Relaxed point defects in Ga2Te3 (Cc)

Each is one defect in a periodic cell, named by the atoms that it adds and removes. Nearby atoms may have rearranged, and its site needn't be the most stable one. Unless it was free, the lattice is the bulk crystal's, which may come from another functional.

V in place of one Ga atom (Ga19Te30V, charge +2), relaxed in r2SCAN+rVV10:
50
Lattice="-9.5476 0 6.8385 -8.5289 -6.317 -6.8104 8.5289 -6.317 6.8104" pbc="T T T"
Te -8.345 -5.276 -4.197
Ga -9.732 -7.46 -3.343
Te -13.255 -5.266 -0.984
Te -5.966 -5.248 -1.005
Te -2.094 -7.283 -0.759
Te -2.363 -2.978 -0.755
Te -5.996 -9.274 -0.729
Te -9.346 -7.34 -0.723
Ga -3.431 -9.459 -0.053
Ga -3.606 -5.226 -0.014
Ga -10.946 -5.373 0.055
Ga -6.89 -3.122 0.091
Te -7.159 -7.361 2.397
Te -3.543 -1.041 2.446
Te -14.416 -7.342 2.468
Te 0.117 -7.435 2.583
Te -3.267 -5.337 2.636
Te -10.78 -9.649 2.697
Te -3.457 -9.564 2.668
Te -10.496 -5.369 2.659
Te -7.13 -3.309 2.707
Te 0.093 -3.332 2.676
Ga -8.22 -9.458 3.442
V -1.006 -9.468 3.436
Ga -12.037 -7.407 3.433
Ga -4.832 -7.322 3.434
Ga -11.768 -3.154 3.431
Ga 2.654 -3.17 3.435
Ga 2.615 -7.426 3.472
Ga -4.578 -3.172 3.457
Te 6.152 -5.285 5.846
Te -8.317 -5.253 5.86
Te -1.044 -5.326 5.896
Te -0.948 -9.499 5.954
Te -4.42 -7.294 6.049
Te -8.29 -9.266 6.105
Te 2.853 -7.245 6.099
Te -4.691 -3.004 6.103
Te -8.054 -0.962 6.053
Ga -9.53 -11.511 6.744
Ga -5.737 -9.453 6.845
Ga -5.944 -5.245 6.812
Ga 1.318 -5.188 6.862
Ga -2.149 -3.205 6.851
Ga -9.373 -3.131 6.856
Te -2.142 -7.472 9.033
Te -5.571 -5.336 9.449
Te -5.808 -9.667 9.49
Te 1.674 -5.297 9.5
Ga 0.145 -7.371 10.212

V in place of one Ga atom (Ga19Te30V, atomic moments summing to 1.8 μB), relaxed in r2SCAN+rVV10:
50
Lattice="-9.5476 0 6.8385 -8.5289 -6.317 -6.8104 8.5289 -6.317 6.8104" pbc="T T T"
Te -8.211 -5.37 -4.183
Ga -9.692 -7.43 -3.394
Te -5.964 -5.243 -1.009
Te -13.21 -5.267 -0.933
Te -9.347 -7.3 -0.751
Te -2.117 -7.298 -0.765
Te -6.004 -9.309 -0.741
Te -2.36 -3.016 -0.735
Ga -3.457 -9.446 0.038
Ga -10.836 -5.23 0.015
Ga -3.623 -5.241 0.005
Ga -7.014 -3.143 0.031
Te -14.379 -7.383 2.441
Te -7.091 -7.356 2.353
Te 0.108 -7.37 2.44
Te -3.534 -1.066 2.455
Te -3.261 -5.342 2.645
Te -10.736 -9.612 2.683
Te -3.503 -9.617 2.685
Te -10.499 -5.353 2.66
Te -7.132 -3.328 2.68
Te 0.105 -3.339 2.683
Ga -0.938 -9.494 3.437
Ga -8.169 -9.442 3.398
Ga -12.018 -7.397 3.425
Ga -4.768 -7.393 3.41
Ga 2.474 -7.409 3.415
Ga -11.806 -3.179 3.449
Ga -4.588 -3.186 3.448
Ga 2.667 -3.194 3.425
Te -8.292 -5.324 5.894
Te -1.083 -5.265 5.877
Te 6.169 -5.261 5.89
Te -8.252 -9.275 6.047
Te -4.4 -7.28 6.049
Te -1.046 -9.317 6.085
Te 2.821 -7.272 6.064
Te -4.712 -2.994 6.097
Te -8.113 -1.003 6.051
V -9.505 -11.5 6.818
Ga -5.918 -5.247 6.85
Ga 1.293 -5.229 6.832
Ga -2.15 -3.138 6.842
Ga -5.704 -9.438 6.852
Ga -9.358 -3.197 6.87
Te -2.228 -7.389 9.226
Te -5.831 -9.643 9.496
Te -5.554 -5.361 9.486
Te 1.644 -5.339 9.469
Ga 0.135 -7.406 10.214

V in place of one Ga atom (Ga19Te30V, charge -2, atomic moments summing to 3 μB), relaxed in r2SCAN+rVV10:
50
Lattice="-9.5476 0 6.8385 -8.5289 -6.317 -6.8104 8.5289 -6.317 6.8104" pbc="T T T"
Te -8.222 -5.322 -4.14
Ga -9.654 -7.41 -3.455
Te -5.935 -5.26 -0.976
Te -13.22 -5.241 -0.903
Te -6.023 -9.33 -0.775
Te -9.372 -7.275 -0.786
Te -2.112 -7.315 -0.752
Te -2.354 -3.028 -0.731
Ga -3.597 -5.261 0.029
Ga -10.82 -5.165 0.014
Ga -7.04 -3.16 0.043
Ga -0.017 -11.591 0.06
Ga -3.473 -9.462 0.087
Te 0.182 -7.31 2.239
Te -3.514 -1.09 2.406
Te -7.171 -7.369 2.455
Te -14.389 -7.34 2.474
Te 0.095 -3.384 2.647
Te -3.551 -9.693 2.688
Te -10.736 -9.629 2.692
Te -10.523 -5.373 2.679
Te -3.274 -5.389 2.671
Te -7.111 -3.321 2.695
V -0.968 -9.374 3.384
Ga -4.789 -7.487 3.396
Ga 2.443 -7.292 3.38
Ga -4.558 -3.193 3.432
Ga 2.639 -3.174 3.395
Ga -8.177 -9.505 3.456
Ga -12.026 -7.418 3.456
Ga -11.836 -3.207 3.454
Te -8.24 -5.254 5.791
Te 6.157 -5.233 5.843
Te -1.08 -5.292 5.903
Te 2.79 -7.299 6.042
Te -8.308 -9.345 6.099
Te -1.002 -9.322 6.064
Te -4.427 -7.292 6.054
Te -4.641 -2.992 6.078
Te -8.036 -1.001 6.061
Ga -5.905 -5.22 6.828
Ga 1.309 -5.248 6.818
Ga -9.336 -3.181 6.835
Ga -2.093 -3.129 6.85
Ga -5.756 -9.435 6.878
Te -2.259 -7.382 9.315
Te -5.496 -5.264 9.448
Te -5.865 -9.576 9.522
Te 1.652 -5.369 9.465
Ga 0.132 -7.423 10.236

V in place of one Ga atom (Ga19Te30V, charge -1, atomic moments summing to 2.5 μB), relaxed in r2SCAN+rVV10:
50
Lattice="-9.5476 0 6.8385 -8.5289 -6.317 -6.8104 8.5289 -6.317 6.8104" pbc="T T T"
Te -8.118 -5.355 -4.133
Ga -9.646 -7.376 -3.4
Te -5.956 -5.246 -0.988
Te -13.216 -5.276 -0.908
Te -2.124 -7.323 -0.754
Te -6.03 -9.296 -0.738
Te -9.35 -7.298 -0.742
Te -2.359 -3.022 -0.729
V -0.139 -11.5 0.006
Ga -3.466 -9.511 -0.006
Ga -10.84 -5.233 0.022
Ga -3.606 -5.249 0.012
Ga -7.028 -3.142 0.028
Te -14.349 -7.397 2.429
Te -7.08 -7.374 2.386
Te -3.492 -1.06 2.432
Te 0.11 -7.365 2.471
Te -3.241 -5.345 2.649
Te -10.714 -9.612 2.684
Te -3.479 -9.631 2.664
Te -10.492 -5.35 2.666
Te -7.112 -3.316 2.678
Te 0.115 -3.309 2.659
Ga -0.911 -9.525 3.436
Ga -11.998 -7.407 3.437
Ga -4.741 -7.409 3.407
Ga 2.488 -7.396 3.414
Ga -4.56 -3.172 3.43
Ga 2.665 -3.191 3.428
Ga -8.15 -9.456 3.462
Ga -11.81 -3.182 3.462
Te 6.015 -5.301 5.715
Te -8.337 -5.307 5.892
Te -1.079 -5.257 5.865
Te -4.404 -7.271 6.048
Te -8.254 -9.333 6.094
Te -1.062 -9.317 6.09
Te 2.807 -7.278 6.069
Te -4.706 -3.001 6.077
Te -8.096 -0.932 6.082
Ga -5.726 -9.432 6.834
Ga -5.956 -5.248 6.815
Ga 1.288 -5.226 6.84
Ga -9.324 -3.125 6.833
Ga -2.147 -3.136 6.845
Te -2.22 -7.401 9.236
Te -5.555 -5.35 9.446
Te -5.825 -9.628 9.491
Te 1.638 -5.352 9.474
Ga 0.132 -7.414 10.273

V in place of one Ga atom (Ga19Te30V, charge +1, atomic moments summing to 1.1 μB), loosely relaxed in r2SCAN+rVV10:
50
Lattice="-9.5476 0 6.8385 -8.5289 -6.317 -6.8104 8.5289 -6.317 6.8104" pbc="T T T"
Te -8.27 -5.374 -4.271
Ga -9.714 -7.441 -3.392
Te -13.204 -5.259 -0.95
Te -5.973 -5.257 -0.999
Te -9.344 -7.293 -0.755
Te -2.101 -7.275 -0.778
Te -5.978 -9.304 -0.732
Te -2.353 -3.01 -0.736
Ga -10.834 -5.224 0.013
Ga -3.628 -5.233 0.007
Ga -6.999 -3.142 0.035
Ga -3.438 -9.399 0.057
Te -14.401 -7.366 2.449
Te -7.11 -7.355 2.378
Te 0.13 -7.355 2.408
Te -3.558 -1.05 2.469
Te -3.27 -5.346 2.647
Te -10.758 -9.626 2.687
Te -3.503 -9.627 2.69
Te -10.497 -5.355 2.656
Te 0.097 -3.355 2.704
Te -7.141 -3.336 2.683
Ga -0.941 -9.452 3.43
Ga -8.194 -9.447 3.403
Ga -12.027 -7.391 3.412
Ga -4.778 -7.395 3.416
Ga 2.479 -7.408 3.422
Ga -11.808 -3.186 3.445
Ga -4.597 -3.189 3.447
Ga 2.671 -3.189 3.432
Te -1.066 -5.255 5.84
Te -8.278 -5.334 5.88
Te 6.203 -5.252 5.919
Te -8.255 -9.299 6.077
Te -1.026 -9.315 6.072
Te -4.396 -7.281 6.053
Te 2.83 -7.266 6.066
Te -4.709 -2.988 6.103
Te -8.098 -1.021 6.059
V -9.475 -11.534 6.763
Ga 1.308 -5.222 6.831
Ga -2.147 -3.141 6.838
Ga -5.682 -9.445 6.885
Ga -5.904 -5.243 6.861
Ga -9.379 -3.248 6.896
Te -2.237 -7.389 9.218
Te -5.84 -9.656 9.521
Te -5.555 -5.357 9.497
Te 1.634 -5.336 9.471
Ga 0.126 -7.411 10.198

V in place of one Ga atom (Ga19Te30V, charge -4, atomic moments summing to 3 μB), relaxed in r2SCAN+rVV10:
50
Lattice="-9.5476 0 6.8385 -8.5289 -6.317 -6.8104 8.5289 -6.317 6.8104" pbc="T T T"
Te -8.225 -5.313 -4.146
Ga -9.627 -7.41 -3.436
Te -13.245 -5.288 -0.941
Te -5.988 -5.312 -0.905
Te -6.05 -9.283 -0.804
Te -9.426 -7.235 -0.796
Te -2.193 -7.319 -0.715
Te -2.383 -3.036 -0.745
Ga -10.816 -5.02 0.021
Ga -7.014 -3.127 0.008
Ga -0.033 -11.564 0.057
Ga -3.528 -9.46 0.123
Ga -3.635 -5.258 0.111
Te 0.259 -7.291 2.172
Te -14.354 -7.357 2.443
Te -7.154 -7.411 2.448
Te -3.471 -1.135 2.372
Te -10.684 -9.639 2.617
Te -3.559 -9.715 2.731
Te 0.105 -3.385 2.661
Te -7.085 -3.319 2.672
Te -10.525 -5.429 2.752
Te -3.235 -5.4 2.779
V -0.96 -9.321 3.326
Ga -4.784 -7.491 3.433
Ga 2.477 -7.303 3.383
Ga 2.657 -3.167 3.398
Ga -8.17 -9.545 3.478
Ga -12.009 -7.475 3.482
Ga -11.832 -3.266 3.463
Ga -4.543 -3.199 3.473
Te -8.199 -5.238 5.731
Te -1.159 -5.435 5.797
Te 6.133 -5.231 5.872
Te -0.929 -9.156 5.98
Te 2.781 -7.259 6.032
Te -8.352 -9.316 6.096
Te -4.447 -7.253 6.071
Te -4.63 -2.916 6.098
Te -8.08 -0.999 6.056
Ga -2.039 -3.197 6.748
Ga -5.771 -9.467 6.842
Ga -5.89 -5.148 6.829
Ga -9.355 -3.206 6.83
Ga 1.215 -5.228 6.854
Te -2.256 -7.43 9.313
Te -5.852 -9.588 9.519
Te -5.473 -5.26 9.46
Te 1.683 -5.396 9.569
Ga 0.136 -7.433 10.235

V in place of one Ga atom (Ga19Te30V, charge -3, atomic moments summing to 2.4 μB), relaxed in r2SCAN+rVV10:
50
Lattice="-9.5476 0 6.8385 -8.5289 -6.317 -6.8104 8.5289 -6.317 6.8104" pbc="T T T"
Te -8.224 -5.324 -4.132
Ga -9.64 -7.429 -3.433
Te -13.269 -5.245 -0.949
Te -5.952 -5.243 -0.943
Te -6.074 -9.3 -0.791
Te -9.418 -7.229 -0.789
Te -2.168 -7.341 -0.72
Te -2.374 -3.025 -0.73
Ga -3.608 -5.257 0.044
Ga -10.834 -5.022 0.028
Ga -7.03 -3.106 0.032
Ga -0.028 -11.585 0.069
Ga -3.531 -9.467 0.14
Te 0.236 -7.312 2.175
Te -7.156 -7.417 2.43
Te -3.489 -1.129 2.378
Te -14.373 -7.356 2.471
Te 0.119 -3.393 2.641
Te -3.532 -9.723 2.748
Te -10.721 -9.639 2.675
Te -3.276 -5.403 2.685
Te -7.104 -3.331 2.684
Te -10.508 -5.428 2.757
V -0.947 -9.344 3.335
Ga -4.788 -7.509 3.416
Ga 2.468 -7.303 3.383
Ga 2.656 -3.188 3.399
Ga -8.173 -9.539 3.469
Ga -12.017 -7.445 3.481
Ga -11.829 -3.272 3.468
Ga -4.555 -3.199 3.453
Te -8.223 -5.255 5.747
Te -1.101 -5.335 5.905
Te 6.14 -5.224 5.872
Te -0.94 -9.164 5.964
Te 2.823 -7.264 6.04
Te -8.346 -9.325 6.099
Te -4.452 -7.283 6.069
Te -4.628 -2.948 6.089
Te -8.044 -1.006 6.064
Ga -5.907 -5.176 6.827
Ga 1.291 -5.24 6.814
Ga -9.347 -3.201 6.819
Ga -2.059 -3.125 6.823
Ga -5.785 -9.451 6.851
Te -2.257 -7.439 9.315
Te -5.478 -5.27 9.449
Te -5.856 -9.583 9.505
Te 1.666 -5.397 9.474
Ga 0.132 -7.441 10.243
